Relaxed structures from a DFT study of HNMe2 adsorbed on fluorinated α-Al2O3(0001), with 15.3 bridging F per nm²

They can include metastable forms and reference structures, such as a clean host or a free molecule. Learned potentials proposed many of the starting structures, and made any amorphous part.

The free adsorbate (C2H7N), relaxed in r2SCAN+rVV10:
10
C2H7N
C 1.189 0.215 -0.067
N 0.007 -0.102 0.714
C -1.207 -0.034 -0.08
H 2.083 0.091 0.545
H 1.3 -0.399 -0.977
H 1.143 1.26 -0.381
H 0.102 -1.031 1.105
H -2.062 -0.339 0.524
H -1.18 -0.658 -0.989
H -1.373 0.998 -0.395

A slab (Al42C2F42H7NO42), relaxed in r2SCAN+rVV10 with the first 28 atoms held:
136
Lattice="12.5758 0 0 -6.2879 10.891 0 0 0 27" pbc="T T F"
F 10.91 0.639 5
F 1.387 1.123 5.001
F 3.873 1.349 5.001
F 6.419 2.195 5.001
F 9.472 2.679 5
F -0.618 2.905 5
F 1.928 3.751 5
F 4.981 4.235 5
F 7.466 4.461 5
F -2.563 5.307 5
F 0.489 5.791 5
F 2.975 6.017 5
F 5.521 6.863 5
F -4.002 7.347 5
F -1.516 7.573 5
F 1.03 8.419 5.001
F 4.082 8.903 5
F 6.568 9.129 5
F -3.462 9.975 5
F -0.409 10.459 5
F 2.077 10.684 5
Al 5.391 1.038 5.824
Al 0.899 2.593 5.824
Al 8.984 4.149 5.824
Al 4.492 5.705 5.824
Al 0.001 7.261 5.824
Al -4.49 8.817 5.824
Al 3.594 10.373 5.824
Al 2.696 0.519 6.153
Al 10.78 2.075 6.153
Al 6.289 3.631 6.153
Al 1.797 5.186 6.152
Al -2.694 6.742 6.152
Al 5.391 8.299 6.152
Al 0.899 9.854 6.153
O 4.28 0.076 7.066
O 6.778 0.556 7.066
O 9.605 0.924 7.066
O -0.212 1.632 7.066
O 2.287 2.112 7.066
O 5.113 2.48 7.066
O 7.873 3.188 7.066
O 10.371 3.668 7.066
O 0.622 4.036 7.066
O 3.381 4.744 7.065
O 5.88 5.224 7.066
O 8.707 5.592 7.066
O -1.11 6.3 7.066
O 1.389 6.78 7.065
O 4.215 7.148 7.065
O 6.975 7.856 7.066
O -3.103 8.336 7.066
O -0.276 8.703 7.066
O 2.483 9.412 7.066
O 4.982 9.891 7.066
O -4.768 10.259 7.066
Al 0.001 0 7.882
Al 8.085 1.556 7.881
Al 3.594 3.112 7.88
Al -0.897 4.668 7.881
Al 7.187 6.224 7.881
Al 2.696 7.779 7.88
Al -1.796 9.335 7.882
Al 5.39 1.037 8.425
Al 0.899 2.593 8.426
Al 8.984 4.149 8.426
Al 4.492 5.705 8.424
Al 0 7.261 8.425
Al -4.49 8.817 8.426
Al 3.594 10.373 8.426
O 8.362 0.113 9.242
O 11.189 0.482 9.242
O 1.112 0.961 9.242
O 3.87 1.668 9.242
O 6.698 2.038 9.24
O 9.197 2.517 9.242
O -0.621 3.224 9.242
O 2.206 3.594 9.241
O 4.706 4.073 9.241
O 7.463 4.78 9.242
O -2.285 5.15 9.242
O 0.214 5.629 9.24
O 2.972 6.336 9.24
O 5.799 6.705 9.242
O 8.299 7.185 9.242
O -1.519 7.892 9.242
O 1.307 8.263 9.241
O 3.808 8.74 9.242
O 6.565 9.448 9.241
O -3.184 9.818 9.242
O -0.684 10.296 9.242
Al 2.695 0.518 10.164
Al 10.78 2.075 10.164
Al 6.289 3.629 10.158
Al 1.796 5.187 10.159
Al -2.693 6.742 10.164
Al 5.392 8.299 10.161
Al 0.898 9.855 10.163
Al 0 0 10.478
Al 8.086 1.556 10.477
Al 3.594 3.11 10.476
Al -0.897 4.667 10.477
Al 7.19 6.225 10.477
Al 2.693 7.781 10.473
Al -1.796 9.335 10.477
F 7.056 0.402 11.31
F 9.6 1.243 11.311
F -0.485 1.469 11.311
F 2.565 1.958 11.311
F 5.11 2.797 11.306
F 7.598 3.026 11.309
F -1.926 3.513 11.31
F 0.62 4.354 11.309
F 3.111 4.584 11.306
F 6.156 5.069 11.309
F 8.703 5.908 11.309
F -1.382 6.137 11.31
F 1.665 6.625 11.306
F 4.208 7.462 11.31
F 6.698 7.691 11.31
F -2.825 8.18 11.31
F -0.281 9.022 11.31
F 2.21 9.247 11.311
F 5.258 9.735 11.309
F -4.772 10.577 11.31
F -2.281 10.805 11.31
H 4.63 5.799 12.992
H 3.779 3.629 13.847
H 5.542 3.867 13.935
H 2.323 5.63 13.877
N 4.468 5.66 13.98
H 3.089 7.233 14.015
C 4.583 4.247 14.288
C 3.161 6.189 14.327
H 4.542 4.106 15.371
H 3.033 6.158 15.412

A slab (Al42C2F42H7NO42), relaxed in r2SCAN+rVV10 with the first 28 atoms held:
136
Lattice="12.5758 0 0 -6.2879 10.891 0 0 0 27" pbc="T T F"
F 10.91 0.639 5
F 1.387 1.123 5.001
F 3.873 1.349 5.001
F 6.419 2.195 5.001
F 9.472 2.679 5
F -0.618 2.905 5
F 1.928 3.751 5
F 4.981 4.235 5
F 7.466 4.461 5
F -2.563 5.307 5
F 0.489 5.791 5
F 2.975 6.017 5
F 5.521 6.863 5
F -4.002 7.347 5
F -1.516 7.573 5
F 1.03 8.419 5.001
F 4.082 8.903 5
F 6.568 9.129 5
F -3.462 9.975 5
F -0.409 10.459 5
F 2.077 10.684 5
Al 5.391 1.038 5.824
Al 0.899 2.593 5.824
Al 8.984 4.149 5.824
Al 4.492 5.705 5.824
Al 0.001 7.261 5.824
Al -4.49 8.817 5.824
Al 3.594 10.373 5.824
Al 2.696 0.519 6.153
Al 10.78 2.075 6.153
Al 6.289 3.631 6.152
Al 1.797 5.186 6.152
Al -2.694 6.742 6.152
Al 5.39 8.298 6.152
Al 0.899 9.854 6.153
O 4.28 0.076 7.066
O 6.778 0.556 7.066
O 9.605 0.924 7.066
O -0.212 1.632 7.066
O 2.287 2.112 7.066
O 5.113 2.48 7.066
O 7.873 3.188 7.066
O 10.371 3.668 7.066
O 0.622 4.036 7.066
O 3.381 4.744 7.065
O 5.88 5.224 7.066
O 8.707 5.592 7.065
O -1.11 6.3 7.066
O 1.389 6.779 7.066
O 4.215 7.148 7.066
O 6.975 7.856 7.065
O -3.103 8.336 7.066
O -0.276 8.703 7.066
O 2.483 9.412 7.066
O 4.982 9.891 7.066
O -4.767 10.259 7.066
Al 0.001 0 7.881
Al 8.085 1.556 7.881
Al 3.594 3.112 7.88
Al -0.898 4.668 7.882
Al 7.187 6.224 7.88
Al 2.695 7.78 7.881
Al -1.796 9.335 7.882
Al 5.39 1.037 8.425
Al 0.899 2.593 8.426
Al 8.984 4.149 8.426
Al 4.492 5.705 8.424
Al 0 7.261 8.426
Al -4.49 8.817 8.425
Al 3.593 10.373 8.426
O 8.362 0.113 9.242
O 11.188 0.482 9.242
O 1.113 0.961 9.242
O 3.87 1.668 9.241
O 6.697 2.038 9.24
O 9.197 2.517 9.242
O -0.621 3.224 9.242
O 2.206 3.595 9.242
O 4.705 4.073 9.24
O 7.463 4.78 9.241
O -2.285 5.15 9.242
O 0.214 5.629 9.241
O 2.973 6.336 9.242
O 5.799 6.706 9.24
O 8.299 7.184 9.241
O -1.52 7.892 9.242
O 1.307 8.262 9.242
O 3.807 8.74 9.242
O 6.565 9.449 9.24
O -3.184 9.818 9.242
O -0.684 10.296 9.242
Al 2.695 0.518 10.163
Al 10.78 2.075 10.164
Al 6.289 3.629 10.159
Al 1.796 5.187 10.161
Al -2.693 6.742 10.164
Al 5.392 8.3 10.158
Al 0.899 9.855 10.164
Al 0 0 10.477
Al 8.085 1.557 10.477
Al 3.594 3.109 10.473
Al -0.897 4.668 10.478
Al 7.188 6.224 10.476
Al 2.693 7.781 10.477
Al -1.796 9.335 10.477
F 7.055 0.402 11.31
F 9.6 1.243 11.311
F -0.485 1.468 11.311
F 2.566 1.957 11.311
F 5.109 2.797 11.306
F 7.598 3.027 11.31
F -1.926 3.513 11.311
F 0.62 4.353 11.309
F 3.113 4.581 11.31
F 6.153 5.07 11.306
F 8.701 5.909 11.311
F -1.383 6.136 11.31
F 1.67 6.622 11.31
F 4.211 7.463 11.309
F 6.701 7.694 11.306
F -2.826 8.18 11.31
F -0.281 9.022 11.31
F 2.211 9.25 11.31
F 5.26 9.734 11.31
F -4.773 10.577 11.31
F -2.282 10.804 11.31
H 4.33 5.79 12.991
H 6.637 6.123 13.846
H 5.616 3.869 13.876
H 5.56 7.539 13.932
H 3.845 3.744 14.014
N 4.531 5.719 13.978
C 4.716 4.322 14.326
C 5.703 6.517 14.286
H 4.807 4.227 15.411
H 5.845 6.553 15.369

A slab (Al42C2F42H7NO42), relaxed in r2SCAN+rVV10 with the first 28 atoms held:
136
Lattice="12.5758 0 0 -6.2879 10.891 0 0 0 27" pbc="T T F"
F 10.91 0.639 5
F 1.387 1.123 5.001
F 3.873 1.349 5.001
F 6.419 2.195 5.001
F 9.472 2.679 5
F -0.618 2.905 5
F 1.928 3.751 5
F 4.981 4.235 5
F 7.466 4.461 5
F -2.563 5.307 5
F 0.489 5.791 5
F 2.975 6.017 5
F 5.521 6.863 5
F -4.002 7.347 5
F -1.516 7.573 5
F 1.03 8.419 5.001
F 4.082 8.903 5
F 6.568 9.129 5
F -3.462 9.975 5
F -0.409 10.459 5
F 2.077 10.684 5
Al 5.391 1.038 5.824
Al 0.899 2.593 5.824
Al 8.984 4.149 5.824
Al 4.492 5.705 5.824
Al 0.001 7.261 5.824
Al -4.49 8.817 5.824
Al 3.594 10.373 5.824
Al 2.696 0.519 6.153
Al 10.78 2.075 6.153
Al 6.289 3.631 6.153
Al 1.797 5.186 6.152
Al -2.694 6.742 6.152
Al 5.391 8.299 6.152
Al 0.899 9.854 6.153
O 4.28 0.076 7.066
O 6.778 0.556 7.066
O 9.605 0.924 7.066
O -0.212 1.632 7.066
O 2.287 2.112 7.066
O 5.113 2.48 7.066
O 7.873 3.188 7.066
O 10.371 3.668 7.066
O 0.622 4.035 7.066
O 3.381 4.744 7.066
O 5.88 5.224 7.066
O 8.707 5.591 7.066
O -1.11 6.3 7.066
O 1.388 6.779 7.066
O 4.215 7.147 7.065
O 6.975 7.856 7.065
O -3.103 8.336 7.066
O -0.276 8.703 7.066
O 2.483 9.412 7.066
O 4.982 9.891 7.066
O -4.768 10.259 7.066
Al 0.001 0 7.881
Al 8.085 1.556 7.882
Al 3.594 3.112 7.881
Al -0.898 4.668 7.881
Al 7.187 6.224 7.879
Al 2.696 7.78 7.88
Al -1.796 9.335 7.882
Al 5.39 1.037 8.426
Al 0.899 2.592 8.426
Al 8.983 4.149 8.426
Al 4.492 5.705 8.425
Al 0 7.261 8.425
Al -4.49 8.817 8.425
Al 3.594 10.373 8.426
O 8.362 0.113 9.242
O 11.188 0.482 9.242
O 1.112 0.961 9.242
O 3.87 1.668 9.242
O 6.697 2.038 9.242
O 9.197 2.517 9.242
O -0.621 3.224 9.242
O 2.206 3.594 9.242
O 4.705 4.073 9.242
O 7.463 4.78 9.242
O -2.286 5.15 9.242
O 0.213 5.628 9.24
O 2.972 6.336 9.24
O 5.799 6.706 9.24
O 8.3 7.184 9.241
O -1.519 7.892 9.242
O 1.308 8.262 9.241
O 3.807 8.74 9.242
O 6.565 9.448 9.241
O -3.184 9.817 9.242
O -0.684 10.296 9.242
Al 2.695 0.518 10.164
Al 10.78 2.074 10.164
Al 6.289 3.629 10.162
Al 1.795 5.187 10.158
Al -2.693 6.742 10.164
Al 5.391 8.299 10.16
Al 0.899 9.854 10.164
Al 0 0 10.477
Al 8.085 1.556 10.478
Al 3.594 3.109 10.477
Al -0.898 4.667 10.477
Al 7.189 6.225 10.473
Al 2.694 7.78 10.476
Al -1.796 9.335 10.477
F 7.056 0.401 11.31
F 9.6 1.242 11.311
F -0.485 1.468 11.311
F 2.563 1.957 11.31
F 5.109 2.802 11.31
F 7.599 3.027 11.309
F -1.926 3.513 11.311
F 0.619 4.355 11.309
F 3.109 4.582 11.309
F 6.156 5.072 11.31
F 8.701 5.91 11.311
F -1.383 6.136 11.31
F 1.665 6.623 11.306
F 4.211 7.461 11.307
F 6.702 7.693 11.307
F -2.825 8.18 11.31
F -0.281 9.021 11.31
F 2.211 9.247 11.311
F 5.259 9.734 11.31
F -4.773 10.576 11.31
F -2.282 10.804 11.31
H 4.499 5.52 12.99
H 3.018 7.32 13.844
H 2.365 5.665 13.929
H 5.474 7.616 13.877
N 4.455 5.729 13.977
H 6.5 6.166 14.016
C 3.164 6.317 14.284
C 5.553 6.611 14.327
H 3.059 6.42 15.367
H 5.586 6.737 15.412
